Relaxed structures from a DFT study of interstitial H near the interface of Si3N4 on Si(001)

They can include metastable forms and reference structures, such as a clean host or a free molecule. Learned potentials proposed many of the starting structures, and made any amorphous part.

A periodic cell (H19N72Si163, charge -1), relaxed in r2SCAN:
254
Lattice="11.5491 0 0 0 11.5491 0 0.5542 0.4135 28.1478" pbc="T T T"
N 6.861 3.527 0.027
Si 6.572 8.947 0.032
N 11.405 5.022 0.08
N 6.574 10.635 0.126
H 0.095 5.995 0.238
N 4.038 3.938 0.457
N 4.166 0.232 0.57
Si 9.723 0.457 0.792
Si 9.929 4.552 0.97
Si 9.726 8.466 0.964
Si 2.479 3.462 1.132
Si 5.639 3.799 1.208
Si 2.557 11.524 1.229
Si 2.822 7.728 1.321
Si 5.655 11.414 1.406
Si 5.219 7.836 1.539
Si 9.974 2.368 2.214
Si 2.13 5.668 2.337
Si 9.777 6.387 2.368
Si 5.889 5.81 2.503
Si 9.638 10.204 2.478
Si 5.997 1.919 2.573
Si 2.172 9.642 2.57
Si 2.272 1.811 2.697
Si 5.722 9.68 2.925
Si 8.041 2.166 3.721
Si 0.191 6.06 3.696
Si 0.208 2.152 3.785
Si 7.879 6.053 3.766
Si 0.107 9.887 3.762
Si 3.971 5.776 3.884
Si 7.832 9.851 3.949
Si 4.15 1.935 4.051
Si 3.847 9.739 4.217
Si 0.191 4.114 5.107
Si 7.936 4.084 5.114
Si 0.176 7.93 5.139
Si 0.173 0.227 5.191
Si 7.9 0.274 5.222
Si 7.86 7.889 5.238
Si 4.054 3.933 5.299
Si 3.956 7.705 5.317
Si 4.011 0.127 5.49
Si 9.836 4.066 6.514
Si 9.817 0.186 6.597
Si 2.071 4.038 6.563
Si 6.027 4.038 6.56
Si 5.938 7.845 6.599
Si 2.029 7.852 6.613
Si 9.818 7.866 6.551
Si 2.02 0.208 6.687
Si 6.019 0.193 6.682
Si 9.822 2.158 7.914
Si 9.823 5.957 7.935
Si 9.816 9.777 7.949
Si 2.047 2.159 7.985
Si 5.986 2.154 7.979
Si 2.064 5.939 7.962
Si 5.977 5.939 7.961
Si 2.076 9.774 7.976
Si 5.981 9.764 7.974
Si 4.016 2.162 9.295
Si 7.921 2.158 9.314
Si 11.695 2.159 9.35
Si 11.721 5.941 9.34
Si 4.019 5.965 9.291
Si 7.899 5.958 9.313
Si 4.028 9.783 9.307
Si 7.896 9.751 9.338
Si 11.725 9.755 9.354
Si 4.026 0.194 10.598
Si 7.905 0.195 10.604
Si 11.727 0.185 10.63
Si 4.01 4.076 10.684
Si 7.895 4.074 10.713
Si 11.726 4.069 10.744
Si 7.888 7.832 10.738
Si 11.737 7.828 10.75
Si 4.026 7.857 10.703
Si 5.962 0.233 11.921
Si 2.114 0.216 11.964
Si 5.931 4.088 12.041
Si 9.811 11.685 11.973
Si 2.122 4.088 12.101
Si 9.809 4.079 12.095
Si 2.128 7.845 12.126
Si 5.937 7.844 12.098
Si 9.808 7.799 12.114
Si 5.9 2.131 13.318
Si 9.825 2.071 13.278
Si 2.083 9.868 13.339
Si 5.995 9.885 13.279
Si 2.158 2.115 13.363
Si 9.814 9.774 13.365
Si 5.901 5.922 13.546
Si 2.15 5.942 13.602
Si 9.817 5.928 13.593
Si 7.872 2.015 14.539
Si 11.743 2.04 14.614
Si 4.064 10.039 14.571
Si 7.879 9.757 14.687
Si 11.721 9.803 14.735
Si 4.044 2.208 14.795
Si 7.823 5.846 14.915
Si 11.772 5.937 14.992
Si 4.053 5.942 15.096
Si 4.139 8.228 15.959
Si 7.889 11.729 15.959
Si 4.017 0.291 16.125
Si 7.888 3.74 16.077
Si 11.752 3.812 16.118
Si 7.783 7.87 16.134
Si 11.661 11.749 16.052
Si 11.857 7.99 16.251
Si 4.021 3.854 16.554
H 9.604 9.767 17.153
Si 9.816 3.154 17.287
Si 9.745 8.277 17.311
Si 2.012 0.284 17.435
Si 9.72 0.668 17.353
Si 2.393 8.696 17.394
Si 6.036 11.706 17.381
Si 5.921 8.534 17.456
Si 6.183 3.23 17.641
Si 1.88 3.355 17.744
N 6.085 10.135 18.171
N 2.152 10.243 18.229
N 6.278 1.558 18.451
N 1.78 1.745 18.459
N 2.786 7.431 18.53
N 5.668 7.374 18.725
H 6.392 6.663 18.79
N 9.793 4.025 18.854
H 11.606 7.183 18.883
H 6.819 10.095 18.892
H 0.456 11.626 18.892
N 6.655 4.338 18.951
N 1.343 4.547 18.957
N 4.024 5.112 19.443
Si 4.188 6.844 19.398
Si 1.365 7.38 19.534
N 11.072 9.789 19.509
Si 9.905 11.107 19.514
Si 9.771 8.652 19.625
Si 8.233 4.061 19.674
Si 11.333 4.215 19.736
Si 1.193 10.235 19.744
Si 0.679 1.221 19.97
N 8.673 10.006 20.117
Si 6.419 1.683 20.212
Si 5.37 4.304 20.192
Si 2.463 4.936 20.265
N 10.556 0.748 20.495
N 1.665 8.793 20.502
N 7.824 2.613 20.616
N 0.414 2.832 20.572
N 5.115 2.706 20.705
N 1.753 6.383 20.82
H 9.949 1.462 20.877
H 3.985 10.238 20.902
N 1.608 11.529 20.868
N 9.262 7.71 21.008
N 8.399 5.028 21.101
H 6.076 8.613 21.115
N 4.17 7.198 21.176
N 10.97 5.032 21.258
N 6.003 0.554 21.504
Si 2.592 7.792 21.502
H 6.524 5.792 21.608
Si 8.318 9.168 21.61
N 5.779 5.109 21.671
Si 9.615 6.113 21.689
N 3.082 4.393 21.808
N 6.596 9.183 21.783
N 3.995 10.394 21.912
Si 11.25 3.426 21.99
Si 8.295 3.571 21.999
Si 4.899 1.791 22.155
Si 4.281 5.728 22.2
Si 2.656 11.481 22.242
Si 5.7 10.566 22.298
N 3.198 1.578 22.385
N 9.777 2.767 22.395
H 11.584 8.752 22.439
Si 2.516 3.105 22.815
H 11.027 11.563 22.791
N 11.314 7.976 23.035
N 2.424 8.105 23.102
N 0.827 3.018 23.179
N 8.958 9.517 23.236
N 9.317 6.389 23.431
N 7.989 3.794 23.718
N 5.46 2.036 23.817
Si 9.828 8.069 23.822
N 2.12 10.849 23.838
N 10.899 11.507 23.806
N 8.23 0.932 23.863
Si 9.107 2.405 23.912
N 4.223 5.956 23.912
Si 1.119 7.441 23.906
N 6.056 10.825 24.011
N 1.371 5.798 24.066
H 4.441 7.923 24.25
Si 9.237 11.065 24.169
Si 2.679 9.257 24.317
Si 6.596 0.88 24.445
N 3.081 3.532 24.364
H 0.592 5.276 24.452
Si 8.401 5.311 24.479
Si 2.828 5.207 24.729
N 4.306 8.818 24.711
Si 11.995 2.743 24.809
Si 0.804 11.535 24.77
N 7.054 6.292 24.886
Si 5.5 5.639 25.007
N 10.289 2.503 25.07
Si 4.468 2.796 25.053
N 1.413 8.427 25.319
Si 5.564 9.769 25.288
N 1.292 1.487 25.528
N 10.11 8.386 25.552
N 5.24 4.138 25.783
N 11.96 4.088 25.873
N 8.821 10.829 25.855
N 9.121 4.87 26.017
N 11.892 10.71 26.147
N 6.589 1.008 26.192
Si 10.326 3.717 26.242
N 3.931 1.73 26.305
N 6.995 8.833 26.285
Si 11.675 9.029 26.253
Si 8.833 9.216 26.348
Si 6.779 7.068 26.44
N 2.818 5.342 26.476
N 4.769 10.577 26.535
N 5.202 6.517 26.567
Si 2.309 1.716 26.925
Si 5.045 0.638 26.994
H 4.04 10.044 26.99
Si 8.015 11.933 27.026
Si 1.421 4.575 27.137
Si 4.444 5.063 27.059
H 10.306 3.261 27.631
Si 8.588 5.074 27.678
N 7.798 6.575 27.69
Si 12.008 11.07 27.82
N 9.046 1.329 27.895
N 2.059 3.183 27.926
H 2.995 8.326 28.039
N 11.617 9.24 28.028
N 2.047 11.884 27.988
H 7.752 2.972 28.117
H 8.395 7.305 28.069
N 8.854 8.993 28.061

A periodic cell (H19N72Si163, charge +1), relaxed in r2SCAN:
254
Lattice="11.5491 0 0 0 11.5491 0 0.5542 0.4135 28.1478" pbc="T T T"
N 6.863 3.531 0.024
N 11.402 5.029 0.087
Si 6.567 8.951 0.054
N 6.558 10.64 0.12
H 0.119 5.987 0.282
N 4.042 3.932 0.465
N 4.16 0.223 0.572
Si 9.717 0.456 0.803
Si 9.926 4.557 0.979
Si 9.722 8.465 0.977
Si 2.483 3.46 1.148
Si 5.645 3.798 1.215
Si 2.552 11.519 1.239
Si 2.813 7.725 1.323
Si 5.648 11.416 1.414
Si 5.209 7.831 1.545
Si 9.968 2.369 2.218
Si 2.126 5.664 2.341
Si 9.768 6.388 2.376
Si 5.886 5.807 2.508
Si 9.63 10.205 2.485
Si 5.995 1.918 2.578
Si 2.164 9.636 2.574
Si 2.267 1.804 2.705
Si 5.716 9.677 2.928
Si 8.037 2.162 3.725
Si 0.184 6.054 3.699
Si 0.2 2.147 3.788
Si 7.873 6.049 3.771
Si 0.099 9.883 3.766
Si 3.965 5.771 3.885
Si 7.823 9.848 3.952
Si 4.146 1.929 4.054
Si 3.839 9.732 4.219
Si 0.18 4.108 5.108
Si 7.927 4.078 5.115
Si 0.164 7.925 5.139
Si 0.162 0.223 5.193
Si 7.891 0.269 5.224
Si 7.85 7.886 5.239
Si 4.045 3.926 5.298
Si 3.946 7.698 5.316
Si 4.003 0.12 5.491
Si 9.825 4.058 6.515
Si 9.806 7.859 6.55
Si 9.805 0.178 6.598
Si 2.06 4.03 6.559
Si 6.017 4.03 6.557
Si 2.017 7.845 6.61
Si 5.927 7.837 6.596
Si 2.009 0.201 6.686
Si 6.01 0.185 6.682
Si 9.806 2.149 7.913
Si 9.807 5.949 7.932
Si 9.801 9.767 7.947
Si 5.972 2.146 7.975
Si 2.034 2.153 7.981
Si 2.049 5.929 7.955
Si 5.963 5.93 7.955
Si 2.062 9.766 7.97
Si 5.967 9.754 7.969
Si 7.904 2.149 9.312
Si 11.681 2.149 9.344
Si 4.003 2.153 9.288
Si 7.882 5.947 9.307
Si 11.705 5.93 9.332
Si 4.004 5.954 9.279
Si 7.879 9.738 9.335
Si 11.711 9.744 9.346
Si 4.014 9.773 9.299
Si 4.011 0.184 10.587
Si 7.884 0.182 10.597
Si 11.713 0.174 10.619
Si 3.991 4.069 10.673
Si 7.871 4.065 10.71
Si 11.701 4.059 10.737
Si 4.009 7.844 10.689
Si 7.866 7.818 10.733
Si 11.725 7.816 10.738
Si 5.942 0.222 11.915
Si 2.1 0.202 11.951
Si 5.905 4.082 12.037
Si 9.794 11.673 11.956
Si 2.099 4.08 12.08
Si 9.782 4.066 12.091
Si 2.117 7.831 12.114
Si 5.91 7.826 12.091
Si 9.794 7.779 12.095
Si 2.133 2.106 13.336
Si 5.865 2.123 13.308
Si 9.789 2.052 13.267
Si 9.805 9.755 13.333
Si 2.083 9.854 13.327
Si 5.964 9.868 13.267
Si 2.132 5.926 13.585
Si 5.867 5.912 13.55
Si 9.792 5.92 13.587
Si 7.833 2.013 14.531
Si 11.719 2.028 14.581
Si 7.867 9.734 14.641
Si 4.05 10.021 14.585
Si 11.711 9.776 14.7
Si 4.003 2.202 14.778
Si 7.796 5.843 14.91
Si 11.757 5.915 14.971
Si 4.01 5.917 15.102
Si 7.847 11.69 15.911
Si 4.107 8.201 15.972
Si 11.657 11.725 16.001
Si 4.006 0.301 16.123
Si 7.862 3.745 16.072
Si 11.723 3.79 16.091
Si 7.766 7.878 16.122
Si 11.85 7.968 16.226
Si 3.992 3.81 16.563
Si 9.689 0.697 17.239
H 9.627 9.791 17.163
Si 9.799 3.173 17.271
Si 9.745 8.293 17.261
Si 5.912 8.527 17.442
Si 2.344 8.675 17.398
Si 6.03 11.724 17.371
Si 1.988 11.791 17.404
Si 6.171 3.235 17.635
Si 1.815 3.316 17.728
N 6.072 10.149 18.187
N 2.072 10.244 18.272
N 6.291 1.56 18.445
N 1.632 1.643 18.486
N 2.764 7.431 18.55
N 5.635 7.437 18.763
N 9.814 4.001 18.869
N 6.658 4.339 18.942
N 1.344 4.533 18.939
H 11.566 7.208 18.951
H 5.467 10.134 19.008
H 6.452 6.922 19.075
Si 9.973 11.184 19.33
N 4.025 5.103 19.435
Si 4.176 6.834 19.409
N 11.095 9.88 19.534
Si 1.364 7.331 19.558
Si 9.844 8.652 19.564
H 7.783 10.132 19.564
Si 8.233 4.072 19.663
Si 11.341 4.249 19.754
Si 1.239 10.145 19.822
N 8.691 10.077 20.049
Si 0.798 1.373 20.052
N 10.672 0.877 20.209
Si 6.428 1.698 20.204
Si 5.38 4.304 20.18
Si 2.482 4.888 20.266
H 10.054 1.668 20.354
N 7.838 2.623 20.606
N 1.649 8.731 20.564
N 5.114 2.704 20.689
N 0.513 2.928 20.654
N 1.763 6.329 20.828
N 1.587 11.535 20.823
H 3.972 10.189 20.903
N 9.287 7.766 20.969
N 8.403 5.055 21.081
N 4.178 7.175 21.19
H 6.065 8.521 21.228
N 10.966 5.07 21.266
N 6.005 0.554 21.483
Si 2.595 7.719 21.546
H 6.55 5.761 21.625
N 5.791 5.093 21.664
Si 9.614 6.139 21.689
Si 8.349 9.148 21.653
N 6.631 9.233 21.692
N 3.105 4.367 21.81
N 3.997 10.389 21.901
Si 11.262 3.485 22.046
Si 8.312 3.589 21.989
Si 4.898 1.797 22.149
Si 4.298 5.692 22.219
Si 2.659 11.473 22.247
Si 5.707 10.582 22.294
N 3.184 1.571 22.356
N 9.795 2.776 22.372
H 11.613 8.789 22.534
Si 2.517 3.102 22.838
H 11.038 11.569 22.803
N 11.321 7.961 23.042
N 2.425 8.076 23.127
N 0.833 3.033 23.213
N 8.991 9.531 23.221
N 9.298 6.417 23.414
N 8.001 3.807 23.698
N 8.233 0.941 23.847
N 5.454 2.028 23.806
Si 9.845 8.069 23.849
N 2.106 10.835 23.814
N 10.904 11.513 23.812
Si 9.116 2.413 23.898
N 4.229 5.942 23.918
Si 1.118 7.421 23.942
N 6.066 10.819 23.997
N 1.367 5.779 24.088
Si 9.242 11.089 24.187
H 4.443 7.906 24.263
Si 2.682 9.244 24.331
Si 6.6 0.88 24.444
N 3.094 3.523 24.372
H 0.61 5.268 24.538
Si 8.395 5.32 24.482
Si 2.835 5.196 24.749
N 4.317 8.818 24.693
Si 11.994 2.741 24.84
Si 0.809 11.537 24.784
N 7.05 6.302 24.877
Si 5.505 5.634 25.022
N 10.287 2.508 25.065
Si 4.478 2.79 25.068
N 1.412 8.43 25.331
Si 5.572 9.765 25.293
N 1.304 1.483 25.532
N 10.105 8.394 25.559
N 5.25 4.132 25.79
N 11.953 4.083 25.899
N 8.815 10.832 25.85
N 9.12 4.879 26.006
N 6.586 1.007 26.183
Si 10.313 3.718 26.25
N 11.893 10.711 26.153
N 3.934 1.726 26.309
N 6.991 8.838 26.275
Si 11.676 9.034 26.276
Si 6.777 7.075 26.444
Si 8.824 9.222 26.361
N 2.821 5.334 26.485
N 4.755 10.58 26.515
N 5.202 6.513 26.567
Si 2.316 1.714 26.942
Si 5.045 0.632 27.002
H 4.055 10.034 27
Si 8.009 11.938 27.033
Si 4.449 5.057 27.073
Si 1.422 4.573 27.161
H 10.265 3.247 27.63
Si 8.59 5.08 27.681
N 7.803 6.583 27.682
Si 12.005 11.077 27.834
N 9.048 1.325 27.892
N 2.064 3.179 27.935
H 2.991 8.325 28.039
N 11.611 9.244 28.036
N 2.045 11.88 27.993
H 7.757 2.976 28.119
H 8.39 7.311 28.078
N 8.848 9.003 28.067

A periodic cell (H19N72Si163, net moment 1 μB), relaxed in r2SCAN:
254
Lattice="11.5491 0 0 0 11.5491 0 0.5542 0.4135 28.1478" pbc="T T T"
N 6.865 3.535 0.022
N 11.403 5.034 0.086
Si 6.572 8.954 0.056
N 6.562 10.642 0.122
H 0.124 5.989 0.29
N 4.045 3.937 0.465
N 4.163 0.224 0.572
Si 9.72 0.461 0.808
Si 9.927 4.561 0.981
Si 9.726 8.47 0.979
Si 2.486 3.466 1.149
Si 5.648 3.801 1.215
Si 2.554 11.522 1.24
Si 2.817 7.728 1.321
Si 5.651 11.418 1.416
Si 5.212 7.832 1.543
Si 9.971 2.374 2.221
Si 2.128 5.668 2.342
Si 9.771 6.393 2.377
Si 5.889 5.809 2.509
Si 9.634 10.208 2.487
Si 5.996 1.921 2.577
Si 2.165 9.637 2.572
Si 2.269 1.808 2.703
Si 5.718 9.676 2.927
Si 8.038 2.164 3.724
Si 0.186 6.056 3.7
Si 0.203 2.148 3.789
Si 7.875 6.051 3.772
Si 0.103 9.883 3.766
Si 3.967 5.773 3.885
Si 7.825 9.847 3.951
Si 4.147 1.932 4.052
Si 3.841 9.731 4.216
Si 0.183 4.109 5.109
Si 7.929 4.079 5.117
Si 0.167 7.925 5.142
Si 0.165 0.222 5.192
Si 7.892 0.27 5.222
Si 7.851 7.886 5.242
Si 4.045 3.928 5.3
Si 3.946 7.698 5.32
Si 4.003 0.12 5.486
Si 9.829 4.057 6.514
Si 9.807 0.176 6.594
Si 2.062 4.029 6.563
Si 6.018 4.031 6.558
Si 2.018 7.842 6.615
Si 5.928 7.835 6.599
Si 9.808 7.857 6.551
Si 2.012 0.198 6.684
Si 6.009 0.184 6.678
Si 9.81 2.145 7.906
Si 9.808 5.946 7.931
Si 9.799 9.768 7.942
Si 2.038 2.149 7.98
Si 5.973 2.144 7.972
Si 2.05 5.927 7.96
Si 5.964 5.927 7.957
Si 2.062 9.766 7.971
Si 5.965 9.755 7.968
Si 4.005 2.149 9.29
Si 7.909 2.143 9.304
Si 11.683 2.145 9.341
Si 4.005 5.95 9.285
Si 7.885 5.943 9.308
Si 11.704 5.929 9.335
Si 7.878 9.737 9.331
Si 11.707 9.746 9.344
Si 4.013 9.77 9.302
Si 4.012 0.18 10.592
Si 7.885 0.179 10.595
Si 11.709 0.173 10.623
Si 3.994 4.061 10.678
Si 7.88 4.053 10.705
Si 11.706 4.054 10.736
Si 4.007 7.841 10.693
Si 7.861 7.817 10.732
Si 11.716 7.819 10.737
Si 5.945 0.218 11.915
Si 2.097 0.202 11.952
Si 5.918 4.074 12.026
Si 9.79 11.671 11.961
Si 2.099 4.073 12.084
Si 9.789 4.059 12.088
Si 2.106 7.827 12.106
Si 5.91 7.822 12.091
Si 9.786 7.779 12.093
Si 9.796 2.049 13.276
Si 2.134 2.1 13.347
Si 5.877 2.122 13.304
Si 2.069 9.849 13.319
Si 9.782 9.754 13.34
Si 5.969 9.863 13.267
Si 5.88 5.899 13.537
Si 2.129 5.929 13.582
Si 9.787 5.917 13.574
Si 7.839 2.014 14.537
Si 11.723 2.013 14.604
Si 4.037 10.018 14.566
Si 7.853 9.738 14.669
Si 11.702 9.773 14.697
Si 4.016 2.21 14.778
Si 7.799 5.844 14.914
Si 11.747 5.907 14.965
Si 4.024 5.899 15.085
Si 4.148 8.179 15.921
Si 7.824 11.707 15.93
Si 11.594 11.698 16.024
Si 3.996 0.297 16.1
Si 7.856 3.747 16.076
Si 11.712 3.793 16.096
Si 7.754 7.87 16.138
Si 11.787 7.961 16.213
Si 3.996 3.813 16.566
H 9.598 9.797 17.154
Si 1.961 0.323 17.34
Si 9.65 0.701 17.287
Si 9.79 3.165 17.278
Si 9.715 8.305 17.307
Si 2.335 8.529 17.284
Si 5.997 11.707 17.39
Si 5.888 8.521 17.456
Si 6.165 3.223 17.637
Si 1.812 3.352 17.719
N 5.95 10.133 18.203
N 2.207 10.278 18.302
N 6.272 1.548 18.459
N 1.625 1.668 18.478
N 2.768 7.432 18.553
H 3.188 10.345 18.609
N 5.658 7.374 18.744
H 6.374 6.651 18.777
N 9.81 4.007 18.871
N 6.651 4.338 18.944
N 1.338 4.553 18.943
H 11.586 7.214 18.917
H 6.635 10.092 18.968
N 4.02 5.1 19.442
Si 4.187 6.827 19.414
N 11.164 9.911 19.373
Si 9.936 11.176 19.382
Si 1.358 7.344 19.556
Si 9.836 8.719 19.605
Si 8.231 4.076 19.667
Si 11.333 4.26 19.755
Si 1.216 10.165 19.866
Si 0.792 1.388 20.049
N 8.795 10.086 20.133
N 10.69 0.868 20.232
Si 6.427 1.69 20.215
Si 5.377 4.302 20.189
Si 2.472 4.9 20.273
H 10.068 1.64 20.453
N 7.836 2.625 20.608
N 1.664 8.747 20.559
N 5.115 2.707 20.703
N 0.519 2.941 20.655
N 1.753 6.346 20.831
N 1.611 11.553 20.823
H 4.024 10.226 20.905
N 9.324 7.768 20.98
N 8.403 5.056 21.083
H 6.147 8.652 21.058
N 4.168 7.18 21.186
N 10.963 5.076 21.268
N 6.008 0.564 21.505
H 6.535 5.789 21.606
Si 2.594 7.726 21.55
Si 8.379 9.223 21.604
N 5.791 5.105 21.664
Si 9.608 6.156 21.682
N 6.649 9.231 21.729
N 3.099 4.381 21.816
N 4.01 10.398 21.909
Si 11.264 3.497 22.046
Si 8.314 3.593 21.989
Si 4.907 1.801 22.163
Si 4.299 5.705 22.219
Si 5.729 10.579 22.303
Si 2.679 11.482 22.259
N 3.191 1.582 22.369
N 9.8 2.777 22.371
H 11.612 8.811 22.554
Si 2.52 3.113 22.842
H 11.037 11.587 22.804
N 11.325 7.981 23.059
N 2.425 8.086 23.13
N 0.835 3.043 23.215
N 8.986 9.542 23.233
N 9.304 6.422 23.415
N 8.008 3.812 23.7
N 5.459 2.037 23.818
Si 9.833 8.085 23.841
N 2.113 10.841 23.819
N 10.908 11.525 23.813
N 8.238 0.947 23.853
Si 9.12 2.417 23.898
N 4.231 5.95 23.919
Si 1.119 7.435 23.949
N 6.075 10.825 24.008
N 1.369 5.791 24.093
H 4.457 7.924 24.242
Si 9.243 11.084 24.184
Si 2.689 9.25 24.337
N 3.097 3.533 24.378
Si 6.607 0.886 24.451
H 0.611 5.279 24.54
Si 8.403 5.329 24.478
N 4.324 8.824 24.695
Si 11.998 2.748 24.841
Si 2.838 5.207 24.752
Si 0.81 11.545 24.784
N 7.054 6.304 24.882
Si 5.508 5.643 25.023
N 10.291 2.516 25.065
Si 4.481 2.798 25.074
N 1.422 8.438 25.34
Si 5.581 9.77 25.295
N 1.308 1.49 25.532
N 10.109 8.399 25.561
N 5.251 4.142 25.793
N 11.958 4.089 25.9
N 8.82 10.839 25.855
N 9.124 4.885 26.007
N 6.591 1.014 26.19
Si 10.316 3.725 26.249
N 11.896 10.718 26.152
N 3.937 1.732 26.313
N 6.996 8.842 26.278
Si 11.676 9.04 26.276
Si 6.782 7.08 26.444
Si 8.829 9.228 26.361
N 2.824 5.344 26.488
N 4.758 10.584 26.516
N 5.205 6.522 26.569
Si 2.319 1.72 26.943
Si 5.049 0.636 27.004
H 4.066 10.034 27.008
Si 8.014 11.941 27.037
Si 4.452 5.067 27.075
Si 1.425 4.579 27.162
H 10.269 3.25 27.628
Si 8.594 5.084 27.681
N 7.807 6.587 27.683
Si 12.007 11.082 27.834
N 9.05 1.331 27.898
N 2.067 3.185 27.934
H 2.989 8.327 28.038
N 11.613 9.25 28.036
N 2.048 11.886 27.992
H 7.759 2.981 28.117
H 8.396 7.315 28.078
N 8.852 9.006 28.068
